Relaxed surfaces of YCoAsO (P4/nmm)

Miller indices refer to the conventional cell with roughly a = 3.9 Å, c = 8.1 Å. A slab's termination, or an adsorbate's site, needn't be the most stable one. Unless it was free, the lattice is the bulk crystal's, which may come from another functional.

A (114) slab (12 As, 12 Co, 12 O and 12 Y atoms, net moment 3.1 μB), relaxed in RPBE:
48
Lattice="5.5919 0 0 0 13.8532 0 0 0 23.9076" pbc="T T F"
As 0 2.9 7.671
As 0 6.708 7.743
O 1.336 11.769 7.828
O 4.256 11.769 7.828
Y 0 10.028 7.86
Co 1.259 4.809 8.123
Co 4.333 4.809 8.123
Y 0 13.393 8.214
As 2.796 0.675 9.22
O 1.424 9.465 9.417
O 4.167 9.465 9.417
Y 2.796 11.324 9.418
Co 1.381 2.49 9.523
Co 4.211 2.49 9.523
Y 2.796 7.624 9.461
As 2.796 4.364 9.731
Y 0 5.474 11.004
As 0 12.271 10.959
Co 1.416 0.275 11.097
Co 4.175 0.275 11.097
O 1.401 7.248 11.143
O 4.191 7.248 11.143
Y 0 9.006 11.176
As 0 2.12 11.345
As 2.796 10.096 12.563
Y 2.796 3.21 12.731
O 1.395 4.968 12.764
O 4.197 4.968 12.764
Co 1.38 11.941 12.811
Co 4.212 11.941 12.811
Y 2.796 6.743 12.903
As 2.796 13.799 12.949
As 0 7.852 14.177
Y 0 4.592 14.446
Co 1.415 9.726 14.385
Co 4.177 9.726 14.385
Y 0 0.892 14.489
O 1.371 2.751 14.49
O 4.22 2.751 14.49
As 0 11.542 14.687
Y 2.796 12.677 15.693
Co 1.537 7.407 15.784
Co 4.055 7.407 15.784
Y 2.796 2.189 16.047
O 1.46 0.448 16.08
O 4.132 0.448 16.08
As 2.796 5.509 16.165
As 2.796 9.316 16.237

A (114) slab with N added as an adsorbate (24 As, 24 Co, 1 N, 24 O and 24 Y atoms, net moment 6.3 μB), relaxed in RPBE with the first 48 atoms held:
97
Lattice="11.1838 0 0 0 13.8532 0 0 0 23.9076" pbc="T T F"
As 0 2.9 6.421
As 5.592 2.9 6.421
As 0 6.708 6.493
As 5.592 6.708 6.493
Y 0 10.028 6.61
Y 5.592 10.028 6.61
O 1.336 11.769 6.578
O 4.256 11.769 6.578
O 6.928 11.769 6.578
O 9.848 11.769 6.578
Co 1.259 4.809 6.873
Co 4.333 4.809 6.873
Co 6.851 4.809 6.873
Co 9.925 4.809 6.873
Y 0 13.393 6.964
Y 5.592 13.393 6.964
As 2.796 0.675 7.97
As 8.388 0.675 7.97
Y 2.796 7.624 8.211
Y 8.388 7.624 8.211
O 1.424 9.465 8.167
O 4.167 9.465 8.167
O 7.016 9.465 8.167
O 9.759 9.465 8.167
Y 2.796 11.324 8.168
Y 8.388 11.324 8.168
Co 1.381 2.49 8.273
Co 4.211 2.49 8.273
Co 6.973 2.49 8.273
Co 9.803 2.49 8.273
As 2.796 4.364 8.481
As 8.388 4.364 8.481
As 0 12.271 9.709
As 5.592 12.271 9.709
Co 1.416 0.275 9.847
Co 4.175 0.275 9.847
Co 7.008 0.275 9.847
Co 9.767 0.275 9.847
Y 0 5.474 9.754
Y 5.592 5.474 9.754
O 1.401 7.248 9.893
O 4.191 7.248 9.893
O 6.993 7.248 9.893
O 9.783 7.248 9.893
Y 0 9.006 9.926
Y 5.592 9.006 9.926
As 0 2.12 10.095
As 5.592 2.12 10.095
As 2.783 10.071 11.322
As 8.401 10.071 11.322
Y 2.793 3.205 11.484
Y 8.391 3.205 11.484
O 1.391 4.966 11.514
O 4.194 4.965 11.513
O 6.99 4.965 11.513
O 9.792 4.966 11.514
Co 4.196 11.918 11.545
Co 6.988 11.918 11.545
Y 2.791 6.743 11.643
Y 8.393 6.743 11.643
Co 1.377 11.923 11.565
Co 9.807 11.923 11.565
As 2.792 13.79 11.699
As 8.392 13.79 11.699
As 5.592 7.84 12.861
As 0 7.808 13.087
Co 4.183 9.682 13.137
Co 7.001 9.682 13.137
Y 5.592 0.859 13.211
O 4.225 2.718 13.22
O 6.959 2.718 13.22
Y 0 4.615 13.193
Y 5.592 4.559 13.196
Co 1.429 9.706 13.173
Co 9.755 9.706 13.173
Y 0 0.911 13.257
O 1.377 2.782 13.274
O 9.807 2.783 13.275
As 0 11.525 13.446
As 5.592 11.511 13.404
Y 2.788 12.659 14.435
Y 8.396 12.66 14.436
Co 1.791 7.425 14.491
Co 9.394 7.425 14.491
O 1.466 0.449 14.832
O 4.138 0.421 14.816
O 7.045 0.421 14.816
O 9.717 0.449 14.832
Y 2.822 2.169 14.8
Y 8.362 2.169 14.8
Co 4.365 7.49 14.843
Co 6.819 7.49 14.843
As 2.957 5.523 14.878
As 8.227 5.522 14.878
As 2.848 9.395 15.034
As 8.336 9.395 15.034
N 5.592 7.407 15.992

A (114) slab (24 As, 24 Co, 24 O and 24 Y atoms, net moment 6.5 μB), relaxed in RPBE with the first 48 atoms held:
96
Lattice="11.1838 0 0 0 13.8532 0 0 0 23.9076" pbc="T T F"
As 0 2.9 6.421
As 5.592 2.9 6.421
As 0 6.708 6.493
As 5.592 6.708 6.493
Y 0 10.028 6.61
Y 5.592 10.028 6.61
O 1.336 11.769 6.578
O 4.256 11.769 6.578
O 6.928 11.769 6.578
O 9.848 11.769 6.578
Co 1.259 4.809 6.873
Co 4.333 4.809 6.873
Co 6.851 4.809 6.873
Co 9.925 4.809 6.873
Y 0 13.393 6.964
Y 5.592 13.393 6.964
As 2.796 0.675 7.97
As 8.388 0.675 7.97
Y 2.796 7.624 8.211
Y 8.388 7.624 8.211
O 1.424 9.465 8.167
O 4.167 9.465 8.167
O 7.016 9.465 8.167
O 9.759 9.465 8.167
Y 2.796 11.324 8.168
Y 8.388 11.324 8.168
Co 1.381 2.49 8.273
Co 4.211 2.49 8.273
Co 6.973 2.49 8.273
Co 9.803 2.49 8.273
As 2.796 4.364 8.481
As 8.388 4.364 8.481
As 0 12.271 9.709
As 5.592 12.271 9.709
Co 1.416 0.275 9.847
Co 4.175 0.275 9.847
Co 7.008 0.275 9.847
Co 9.767 0.275 9.847
Y 0 5.474 9.754
Y 5.592 5.474 9.754
O 1.401 7.248 9.893
O 4.191 7.248 9.893
O 6.993 7.248 9.893
O 9.783 7.248 9.893
Y 0 9.006 9.926
Y 5.592 9.006 9.926
As 0 2.12 10.095
As 5.592 2.12 10.095
As 2.794 10.096 11.313
As 8.39 10.096 11.313
Y 2.796 3.21 11.482
Y 8.388 3.21 11.482
O 1.395 4.969 11.515
O 4.197 4.969 11.514
O 6.987 4.969 11.514
O 9.789 4.969 11.515
Co 1.382 11.943 11.56
Co 4.209 11.944 11.558
Co 6.975 11.943 11.558
Co 9.801 11.943 11.56
Y 2.796 6.743 11.653
Y 8.388 6.743 11.653
As 2.796 13.805 11.701
As 8.388 13.805 11.701
As 0 7.854 12.933
As 5.592 7.856 12.921
Co 1.416 9.727 13.138
Co 4.178 9.729 13.132
Co 7.006 9.729 13.132
Co 9.768 9.727 13.138
Y 0 0.894 13.241
Y 5.592 0.892 13.24
O 1.372 2.754 13.242
O 4.22 2.752 13.241
O 6.963 2.752 13.241
O 9.812 2.754 13.242
Y 0 4.594 13.197
Y 5.592 4.592 13.196
As 0 11.545 13.433
As 5.592 11.548 13.431
Y 2.795 12.679 14.444
Y 8.388 12.68 14.444
Co 1.544 7.407 14.537
Co 4.065 7.409 14.535
Co 7.119 7.409 14.535
Co 9.64 7.407 14.537
O 1.46 0.45 14.832
O 4.132 0.449 14.831
O 7.052 0.449 14.831
O 9.724 0.45 14.832
Y 2.797 2.19 14.798
Y 8.387 2.19 14.798
As 2.804 5.511 14.916
As 8.38 5.511 14.916
As 2.802 9.318 14.986
As 8.382 9.318 14.986

A (114) slab with O added as an adsorbate (24 As, 24 Co, 25 O and 24 Y atoms, net moment 6.4 μB), relaxed in RPBE with the first 48 atoms held:
97
Lattice="11.1838 0 0 0 13.8532 0 0 0 23.9076" pbc="T T F"
As 0 2.9 6.421
As 5.592 2.9 6.421
As 0 6.708 6.493
As 5.592 6.708 6.493
Y 0 10.028 6.61
Y 5.592 10.028 6.61
O 1.336 11.769 6.578
O 4.256 11.769 6.578
O 6.928 11.769 6.578
O 9.848 11.769 6.578
Co 1.259 4.809 6.873
Co 4.333 4.809 6.873
Co 6.851 4.809 6.873
Co 9.925 4.809 6.873
Y 0 13.393 6.964
Y 5.592 13.393 6.964
As 2.796 0.675 7.97
As 8.388 0.675 7.97
Y 2.796 7.624 8.211
Y 8.388 7.624 8.211
O 1.424 9.465 8.167
O 4.167 9.465 8.167
O 7.016 9.465 8.167
O 9.759 9.465 8.167
Y 2.796 11.324 8.168
Y 8.388 11.324 8.168
Co 1.381 2.49 8.273
Co 4.211 2.49 8.273
Co 6.973 2.49 8.273
Co 9.803 2.49 8.273
As 2.796 4.364 8.481
As 8.388 4.364 8.481
As 0 12.271 9.709
As 5.592 12.271 9.709
Co 1.416 0.275 9.847
Co 4.175 0.275 9.847
Co 7.008 0.275 9.847
Co 9.767 0.275 9.847
Y 0 5.474 9.754
Y 5.592 5.474 9.754
O 1.401 7.248 9.893
O 4.191 7.248 9.893
O 6.993 7.248 9.893
O 9.783 7.248 9.893
Y 0 9.006 9.926
Y 5.592 9.006 9.926
As 0 2.12 10.095
As 5.592 2.12 10.095
As 2.799 10.102 11.306
As 8.385 10.102 11.306
Y 2.779 3.215 11.497
Y 8.405 3.215 11.497
O 1.403 4.974 11.525
O 4.197 4.965 11.506
O 6.987 4.965 11.506
O 9.781 4.974 11.525
Co 1.384 11.949 11.558
Co 4.208 11.949 11.565
Co 6.976 11.949 11.565
Co 9.799 11.949 11.558
Y 2.79 6.734 11.654
Y 8.394 6.734 11.654
As 2.792 13.811 11.702
As 8.391 13.811 11.702
As 0 7.864 12.859
As 5.592 7.908 12.903
Co 1.394 9.705 13.104
Co 9.79 9.705 13.104
Y 5.592 0.879 13.228
O 4.222 2.731 13.233
O 6.962 2.731 13.233
Y 5.592 4.578 13.186
Co 4.153 9.746 13.158
Co 7.031 9.746 13.158
Y 0 0.915 13.265
O 1.381 2.76 13.278
O 9.802 2.76 13.278
Y 0 4.628 13.266
As 0 11.536 13.431
As 5.592 11.543 13.437
Y 2.79 12.668 14.445
Y 8.394 12.668 14.445
Co 4.052 7.456 14.498
Co 7.132 7.456 14.498
Co 1.45 7.209 14.609
Co 9.733 7.209 14.609
O 1.464 0.441 14.846
O 4.136 0.428 14.826
O 7.047 0.428 14.826
O 9.72 0.441 14.846
Y 2.816 2.176 14.808
Y 8.368 2.176 14.808
As 3.044 5.499 14.947
As 8.14 5.499 14.947
O 0 6.041 15.015
As 2.709 9.261 14.982
As 8.475 9.261 14.982

A (114) slab with O added as an adsorbate (24 As, 24 Co, 25 O and 24 Y atoms, net moment 5.3 μB), relaxed in RPBE with the first 48 atoms held:
97
Lattice="11.1838 0 0 0 13.8532 0 0 0 23.9076" pbc="T T F"
As 0 2.9 6.421
As 5.592 2.9 6.421
As 0 6.708 6.493
As 5.592 6.708 6.493
Y 0 10.028 6.61
Y 5.592 10.028 6.61
O 1.336 11.769 6.578
O 4.256 11.769 6.578
O 6.928 11.769 6.578
O 9.848 11.769 6.578
Co 1.259 4.809 6.873
Co 4.333 4.809 6.873
Co 6.851 4.809 6.873
Co 9.925 4.809 6.873
Y 0 13.393 6.964
Y 5.592 13.393 6.964
As 2.796 0.675 7.97
As 8.388 0.675 7.97
Y 2.796 7.624 8.211
Y 8.388 7.624 8.211
O 1.424 9.465 8.167
O 4.167 9.465 8.167
O 7.016 9.465 8.167
O 9.759 9.465 8.167
Y 2.796 11.324 8.168
Y 8.388 11.324 8.168
Co 1.381 2.49 8.273
Co 4.211 2.49 8.273
Co 6.973 2.49 8.273
Co 9.803 2.49 8.273
As 2.796 4.364 8.481
As 8.388 4.364 8.481
As 0 12.271 9.709
As 5.592 12.271 9.709
Co 1.416 0.275 9.847
Co 4.175 0.275 9.847
Co 7.008 0.275 9.847
Co 9.767 0.275 9.847
Y 0 5.474 9.754
Y 5.592 5.474 9.754
O 1.401 7.248 9.893
O 4.191 7.248 9.893
O 6.993 7.248 9.893
O 9.783 7.248 9.893
Y 0 9.006 9.926
Y 5.592 9.006 9.926
As 0 2.12 10.095
As 5.592 2.12 10.095
As 2.797 10.085 11.295
As 8.348 10.073 11.314
Y 2.838 3.225 11.441
Y 8.428 3.209 11.49
O 4.221 5.012 11.547
O 7.009 4.96 11.502
O 9.818 4.962 11.534
Co 1.388 11.936 11.535
Co 9.77 11.924 11.525
O 1.445 4.999 11.6
Y 2.811 6.782 11.636
Co 4.211 11.923 11.553
Co 6.952 11.926 11.569
Y 8.408 6.725 11.653
As 2.809 13.784 11.689
As 8.366 13.793 11.699
As 11.172 7.862 12.866
O 1.357 2.578 13.001
As 5.519 7.808 13.063
Co 9.766 9.718 13.106
Co 1.378 9.756 13.1
Y 11.124 0.809 13.167
Y 5.656 4.607 13.186
Co 4.128 9.723 13.165
Co 6.981 9.691 13.154
Y 5.527 0.943 13.306
O 9.821 2.715 13.253
O 6.97 2.763 13.255
O 4.19 2.861 13.315
Y 0.083 4.48 13.289
As 5.574 11.531 13.44
As 11.151 11.551 13.39
Y 8.323 12.663 14.438
Co 7.209 7.388 14.539
Y 2.765 12.695 14.454
Co 9.739 7.44 14.572
Co 3.798 7.48 14.585
Y 2.619 2.225 14.75
O 1.374 0.418 14.784
O 9.679 0.401 14.814
O 4.065 0.476 14.849
Y 8.393 2.161 14.81
Co 1.201 7.739 14.767
O 7.013 0.456 14.85
As 8.468 5.511 14.915
As 8.422 9.322 14.981
As 2.7 9.525 15.021
O 1.682 4.297 15.061
As 2.333 5.965 15.585

A (114) slab with O added as an adsorbate (24 As, 24 Co, 25 O and 24 Y atoms, net moment 8.3 μB), relaxed in RPBE with the first 48 atoms held:
97
Lattice="11.1838 0 0 0 13.8532 0 0 0 23.9076" pbc="T T F"
As 0 2.9 6.421
As 5.592 2.9 6.421
As 0 6.708 6.493
As 5.592 6.708 6.493
Y 0 10.028 6.61
Y 5.592 10.028 6.61
O 1.336 11.769 6.578
O 4.256 11.769 6.578
O 6.928 11.769 6.578
O 9.848 11.769 6.578
Co 1.259 4.809 6.873
Co 4.333 4.809 6.873
Co 6.851 4.809 6.873
Co 9.925 4.809 6.873
Y 0 13.393 6.964
Y 5.592 13.393 6.964
As 2.796 0.675 7.97
As 8.388 0.675 7.97
Y 2.796 7.624 8.211
Y 8.388 7.624 8.211
O 1.424 9.465 8.167
O 4.167 9.465 8.167
O 7.016 9.465 8.167
O 9.759 9.465 8.167
Y 2.796 11.324 8.168
Y 8.388 11.324 8.168
Co 1.381 2.49 8.273
Co 4.211 2.49 8.273
Co 6.973 2.49 8.273
Co 9.803 2.49 8.273
As 2.796 4.364 8.481
As 8.388 4.364 8.481
As 0 12.271 9.709
As 5.592 12.271 9.709
Co 1.416 0.275 9.847
Co 4.175 0.275 9.847
Co 7.008 0.275 9.847
Co 9.767 0.275 9.847
Y 0 5.474 9.754
Y 5.592 5.474 9.754
O 1.401 7.248 9.893
O 4.191 7.248 9.893
O 6.993 7.248 9.893
O 9.783 7.248 9.893
Y 0 9.006 9.926
Y 5.592 9.006 9.926
As 0 2.12 10.095
As 5.592 2.12 10.095
As 2.792 10.08 11.313
As 8.392 10.08 11.313
Y 2.791 3.201 11.482
Y 8.393 3.201 11.482
O 1.392 4.963 11.511
O 4.193 4.963 11.515
O 6.99 4.963 11.515
O 9.792 4.963 11.511
Co 4.196 11.934 11.544
Co 6.987 11.934 11.544
Y 2.786 6.738 11.642
Y 8.397 6.738 11.642
Co 1.379 11.929 11.564
Co 9.805 11.929 11.564
As 2.789 13.799 11.701
As 8.395 13.799 11.701
As 0 7.823 13.043
As 5.592 7.834 12.958
Co 4.193 9.689 13.126
Co 6.991 9.689 13.126
Y 5.592 0.856 13.213
O 4.224 2.717 13.221
O 6.96 2.717 13.222
Y 5.592 4.548 13.19
Y 0 4.616 13.192
Co 1.444 9.712 13.164
Co 9.74 9.712 13.164
Y 0 0.911 13.256
O 1.377 2.782 13.275
O 9.806 2.782 13.275
As 0 11.52 13.441
As 5.592 11.518 13.401
Co 1.787 7.406 14.433
Co 9.398 7.407 14.435
Y 2.785 12.66 14.433
Y 8.399 12.66 14.433
O 1.464 0.446 14.833
O 4.137 0.418 14.817
O 7.046 0.418 14.817
O 9.72 0.447 14.833
Y 2.82 2.164 14.801
Y 8.364 2.164 14.801
As 2.935 5.513 14.886
As 8.249 5.514 14.885
Co 4.338 7.451 14.904
Co 6.846 7.452 14.903
As 2.857 9.362 15.023
As 8.327 9.362 15.023
O 5.592 7.288 16.139
